Relaxed surfaces of SiTe2 (P-3m1)

Miller indices refer to the conventional cell with roughly a = 3.8 Å, c = 7.1 Å. A slab's termination, or an adsorbate's site, needn't be the most stable one. Unless it was free, the lattice is the bulk crystal's, which may come from another functional.

A (0001) slab (2 Si and 4 Te atoms), relaxed in RPBE:
6
Lattice="3.7637 0 0 -1.8819 3.2595 0 0 0 24.0696" pbc="T T F"
Te 1.882 1.086 5.78
Si 0 0 7.422
Te 0 2.173 9.063
Te 1.882 1.086 15.007
Si 0 0 16.648
Te 0 2.173 18.29

A (0001) slab with H added as an adsorbate (1 H, 6 Si and 12 Te atoms), relaxed in RPBE with the first 9 atoms held:
19
Lattice="0 6.519 0 -5.6456 3.2595 0 0 0 24.0696" pbc="T T F"
Te -1.882 1.086 4.53
Te -3.764 4.346 4.53
Te 0 4.346 4.53
Si 0 0 6.172
Si -1.882 3.259 6.172
Si -3.764 6.519 6.172
Te -3.764 2.173 7.813
Te 0 2.173 7.813
Te -1.882 5.432 7.813
Te -2.351 1.358 13.685
Te -0.044 4.308 13.9
Te -3.752 4.403 13.9
H -0.899 0.519 14.491
Si -1.916 3.305 15.527
Si -3.82 6.526 15.527
Si -5.523 3.189 15.644
Te -0.036 2.167 17.131
Te -1.895 5.467 17.131
Te -3.728 2.152 17.197

A (0001) slab with H added as an adsorbate (1 H, 6 Si and 12 Te atoms), relaxed in RPBE with the first 9 atoms held:
19
Lattice="0 6.519 0 -5.6456 3.2595 0 0 0 24.0696" pbc="T T F"
Te -1.882 1.086 4.53
Te -3.764 4.346 4.53
Te 0 4.346 4.53
Si 0 0 6.172
Si -1.882 3.259 6.172
Si -3.764 6.519 6.172
Te -3.764 2.173 7.813
Te 0 2.173 7.813
Te -1.882 5.432 7.813
Te -1.868 1.125 13.826
Te -3.629 4.424 13.766
Te -5.605 7.598 13.826
Si -5.456 3.369 15.226
Si -1.832 3.272 15.471
Si -3.728 6.556 15.471
Te -0.016 2.121 17.042
Te -3.817 8.704 17.042
Te -1.842 5.455 17.291
H -3.175 4.686 18.031

A (0001) slab (6 Si and 12 Te atoms), relaxed in RPBE with the first 9 atoms held:
18
Lattice="0 6.519 0 -5.6456 3.2595 0 0 0 24.0696" pbc="T T F"
Te -1.882 1.086 4.53
Te -3.764 4.346 4.53
Te 0 4.346 4.53
Si 0 0 6.172
Si -1.882 3.259 6.172
Si -3.764 6.519 6.172
Te -3.764 2.173 7.813
Te 0 2.173 7.813
Te -1.882 5.432 7.813
Te -1.937 1.119 13.875
Te -3.818 4.379 13.881
Te -0.056 4.377 13.881
Si -0.053 0.031 15.512
Si -1.936 3.288 15.51
Si -3.815 6.551 15.51
Te -3.817 2.204 17.143
Te -0.054 2.202 17.142
Te -1.934 5.464 17.142
